Relaxed structures from a DFT study of SiH adsorbed on Ni-terminated δ-Ni2Si(100) (axes b < a < c)

They can include metastable forms and reference structures, such as a clean host or a free molecule. Learned potentials proposed many of the starting structures, and made any amorphous part.

A slab (HNi48Si25), relaxed in rev-vdW-DF2 with the first 32 atoms held:
74
Lattice="10.2355 0 0 -0.551 10.2207 0 0 0 22.5" pbc="T T F"
Ni 0.311 1.679 6
Ni 7.85 4.234 6
Ni 5.154 6.789 6
Ni 2.457 9.344 6
Ni 4.737 0.949 6.646
Ni 2.041 3.504 6.646
Ni 9.58 6.059 6.646
Ni 6.883 8.614 6.646
Si 9.008 0.055 6.872
Si 6.311 2.61 6.872
Si 3.615 5.165 6.872
Si 0.918 7.72 6.872
Si 2.542 1.332 7.232
Si -0.155 3.887 7.232
Si 7.384 6.443 7.232
Si 4.687 8.998 7.232
Ni 8.507 2.226 7.459
Ni 5.81 4.782 7.459
Ni 3.114 7.337 7.459
Ni 0.417 9.892 7.459
Ni 6.777 0.401 8.104
Ni 4.081 2.956 8.104
Ni 1.384 5.511 8.104
Ni 8.923 8.067 8.104
Ni 0.762 2.154 8.508
Ni 8.3 4.709 8.508
Ni 5.604 7.264 8.508
Ni 2.907 9.819 8.508
Ni 9.268 0.329 9.154
Ni 6.571 2.884 9.154
Ni 3.874 5.439 9.154
Ni 1.178 7.994 9.154
Si 4.995 1.224 9.327
Si 9.841 6.331 9.327
Si 7.149 8.895 9.38
Si 2.299 3.776 9.47
Si 8.72 2.477 9.778
Si 6.036 5.027 9.79
Si 3.346 7.575 9.79
Si 0.656 10.119 9.778
Ni 7.626 6.697 9.926
Ni 4.928 9.253 9.926
Ni 2.784 1.571 9.974
Ni 0.071 4.142 9.974
Ni 4.475 3.418 10.544
Ni 1.824 5.93 10.544
Ni 7.224 0.863 10.559
Ni 9.36 8.538 10.559
Ni 0.335 1.704 10.881
Ni 5.219 6.858 11.023
Ni 7.872 4.246 11.063
Ni 2.467 9.366 11.063
Ni 4.785 0.932 11.553
Ni 9.561 6.106 11.553
Ni 6.863 8.594 11.618
Ni 1.923 3.38 11.761
Ni 5.749 4.786 12.213
Ni 3.121 7.276 12.213
Si 2.669 1.211 12.318
Ni 8.549 2.17 12.279
Si 6.305 2.576 12.256
Si 9.953 4.008 12.318
Si 3.496 5.04 12.309
Si 7.377 6.419 12.261
Si 0.884 7.712 12.256
Si 4.664 8.989 12.261
Ni 0.358 9.931 12.279
Si 8.334 10.146 12.467
Ni 6.718 0.385 12.946
Ni 4.109 2.898 12.905
Ni 1.324 5.536 12.905
Ni 8.91 8.007 12.946
Si 0.396 1.769 13.242
H 0.608 1.992 14.702

A slab (HNi48Si25), relaxed in rev-vdW-DF2 with the first 32 atoms held:
74
Lattice="10.2355 0 0 -0.551 10.2207 0 0 0 22.5" pbc="T T F"
Ni 0.311 1.679 6
Ni 7.85 4.234 6
Ni 5.154 6.789 6
Ni 2.457 9.344 6
Ni 4.737 0.949 6.646
Ni 2.041 3.504 6.646
Ni 9.58 6.059 6.646
Ni 6.883 8.614 6.646
Si 9.008 0.055 6.872
Si 6.311 2.61 6.872
Si 3.615 5.165 6.872
Si 0.918 7.72 6.872
Si 2.542 1.332 7.232
Si -0.155 3.887 7.232
Si 7.384 6.443 7.232
Si 4.687 8.998 7.232
Ni 8.507 2.226 7.459
Ni 5.81 4.782 7.459
Ni 3.114 7.337 7.459
Ni 0.417 9.892 7.459
Ni 6.777 0.401 8.104
Ni 4.081 2.956 8.104
Ni 1.384 5.511 8.104
Ni 8.923 8.067 8.104
Ni 0.762 2.154 8.508
Ni 8.3 4.709 8.508
Ni 5.604 7.264 8.508
Ni 2.907 9.819 8.508
Ni 9.268 0.329 9.154
Ni 6.571 2.884 9.154
Ni 3.874 5.439 9.154
Ni 1.178 7.994 9.154
Si 4.998 1.221 9.327
Si 9.837 6.334 9.327
Si 2.307 3.785 9.381
Si 7.141 8.886 9.469
Si 8.739 2.465 9.79
Si 6.049 5.008 9.779
Si 3.327 7.587 9.779
Si 0.642 10.137 9.79
Ni 2.784 1.586 9.927
Ni 0.086 4.143 9.927
Ni 7.626 6.682 9.974
Ni 4.913 9.252 9.975
Ni 7.216 0.82 10.545
Ni 9.317 8.528 10.545
Ni 4.518 3.428 10.56
Ni 1.831 5.973 10.56
Ni 5.178 6.814 10.88
Ni 0.376 1.747 11.023
Ni 7.86 4.256 11.063
Ni 2.478 9.355 11.063
Ni 4.718 0.995 11.553
Ni 2.02 3.483 11.619
Ni 9.627 6.042 11.553
Ni 6.766 8.49 11.76
Ni 8.514 2.164 12.213
Ni 0.354 9.895 12.213
Si 2.534 1.308 12.261
Si 6.277 2.601 12.256
Si -0.179 3.879 12.261
Ni 5.751 4.821 12.28
Si 7.51 6.321 12.319
Ni 3.155 7.279 12.281
Si 0.912 7.686 12.257
Si 4.559 9.117 12.32
Si 8.337 10.15 12.311
Si 3.491 5.034 12.47
Ni 6.716 0.425 12.906
Ni 4.067 2.895 12.946
Ni 1.324 5.495 12.946
Ni 8.95 8.007 12.906
Si 5.24 6.88 13.242
H 5.446 7.096 14.704

A slab (HNi48Si25), relaxed in rev-vdW-DF2 with the first 32 atoms held:
74
Lattice="10.2355 0 0 -0.551 10.2207 0 0 0 22.5" pbc="T T F"
Ni 0.311 1.679 6
Ni 7.85 4.234 6
Ni 5.154 6.789 6
Ni 2.457 9.344 6
Ni 4.737 0.949 6.646
Ni 2.041 3.504 6.646
Ni 9.58 6.059 6.646
Ni 6.883 8.614 6.646
Si 9.008 0.055 6.872
Si 6.311 2.61 6.872
Si 3.615 5.165 6.872
Si 0.918 7.72 6.872
Si 2.542 1.332 7.232
Si -0.155 3.887 7.232
Si 7.384 6.443 7.232
Si 4.687 8.998 7.232
Ni 8.507 2.226 7.459
Ni 5.81 4.782 7.459
Ni 3.114 7.337 7.459
Ni 0.417 9.892 7.459
Ni 6.777 0.401 8.104
Ni 4.081 2.956 8.104
Ni 1.384 5.511 8.104
Ni 8.923 8.067 8.104
Ni 0.762 2.154 8.508
Ni 8.3 4.709 8.508
Ni 5.604 7.264 8.508
Ni 2.907 9.819 8.508
Ni 9.268 0.329 9.154
Ni 6.571 2.884 9.154
Ni 3.874 5.439 9.154
Ni 1.178 7.994 9.154
Si 7.119 8.864 9.28
Si 4.982 1.229 9.373
Si 2.303 3.781 9.377
Si 9.846 6.318 9.373
Si 8.752 2.495 9.749
Si 6.054 5.008 9.807
Si 3.326 7.592 9.807
Si 0.672 10.151 9.75
Ni 7.624 6.673 9.937
Ni 4.905 9.25 9.938
Ni 2.788 1.588 9.97
Ni 0.087 4.147 9.97
Ni 7.138 0.947 10.522
Ni 4.495 3.406 10.546
Ni 1.81 5.95 10.546
Ni 9.448 8.456 10.522
Ni 0.37 1.742 11
Ni 7.929 4.157 11.12
Ni 5.146 6.781 11.053
Ni 2.378 9.418 11.12
Si 8.963 0.009 11.544
Ni 6.812 8.538 11.498
Ni 4.77 0.899 11.636
Ni 2.034 3.497 11.619
Ni 9.529 6.089 11.635
Ni 5.813 4.713 12.224
Ni 3.045 7.335 12.224
Si 2.538 1.321 12.314
Si 6.337 2.477 12.341
Si -0.166 3.882 12.313
Si 3.569 5.116 12.299
Si 7.354 6.429 12.278
Si 0.784 7.739 12.34
Si 4.676 8.967 12.279
Ni 8.606 2.077 12.46
Ni 0.263 9.983 12.457
Ni 6.97 0.245 12.938
Ni 4.092 2.918 12.899
Ni 1.345 5.52 12.899
Ni 8.758 8.251 12.938
Si 9.114 0.165 13.936
H 9.475 0.546 15.349

A slab (HNi48Si25), relaxed in rev-vdW-DF2 with the first 32 atoms held:
74
Lattice="10.2355 0 0 -0.551 10.2207 0 0 0 22.5" pbc="T T F"
Ni 0.311 1.679 6
Ni 7.85 4.234 6
Ni 5.154 6.789 6
Ni 2.457 9.344 6
Ni 4.737 0.949 6.646
Ni 2.041 3.504 6.646
Ni 9.58 6.059 6.646
Ni 6.883 8.614 6.646
Si 9.008 0.055 6.872
Si 6.311 2.61 6.872
Si 3.615 5.165 6.872
Si 0.918 7.72 6.872
Si 2.542 1.332 7.232
Si -0.155 3.887 7.232
Si 7.384 6.443 7.232
Si 4.687 8.998 7.232
Ni 8.507 2.226 7.459
Ni 5.81 4.782 7.459
Ni 3.114 7.337 7.459
Ni 0.417 9.892 7.459
Ni 6.777 0.401 8.104
Ni 4.081 2.956 8.104
Ni 1.384 5.511 8.104
Ni 8.923 8.067 8.104
Ni 0.762 2.154 8.508
Ni 8.3 4.709 8.508
Ni 5.604 7.264 8.508
Ni 2.907 9.819 8.508
Ni 9.268 0.329 9.154
Ni 6.571 2.884 9.154
Ni 3.874 5.439 9.154
Ni 1.178 7.994 9.154
Si 4.992 1.218 9.316
Si 2.293 3.782 9.335
Si 9.839 6.333 9.343
Si 7.148 8.882 9.333
Si 8.74 2.464 9.783
Si 6.036 5.03 9.782
Si 3.339 7.577 9.787
Si 0.644 10.131 9.788
Ni 2.776 1.583 9.92
Ni 0.078 4.136 9.93
Ni 7.619 6.69 9.93
Ni 4.926 9.245 9.912
Ni 1.802 5.963 10.54
Ni 9.351 8.507 10.539
Ni 7.219 0.822 10.564
Ni 4.482 3.423 10.557
Ni 7.881 4.269 11.043
Ni 2.496 9.39 11.045
Ni 0.339 1.711 11.052
Ni 5.185 6.825 11.053
Ni 4.718 0.926 11.545
Ni 2.015 3.487 11.567
Ni 9.556 6.037 11.572
Ni 6.867 8.598 11.565
Si 6.296 2.597 11.941
Si 2.51 1.32 12.239
Ni 3.079 7.32 12.229
Si 4.679 8.969 12.226
Ni 0.397 9.857 12.231
Ni 8.494 2.193 12.253
Si -0.175 3.872 12.259
Ni 5.773 4.772 12.256
Si 3.532 5.109 12.253
Si 7.367 6.425 12.257
Si 0.843 7.644 12.28
Si 8.397 10.194 12.258
Ni 4.017 2.912 12.937
Ni 1.338 5.473 12.903
Ni 8.884 8.022 12.9
Ni 6.718 0.352 12.97
Si 5.392 1.728 14.134
H 6.519 0.511 14.528
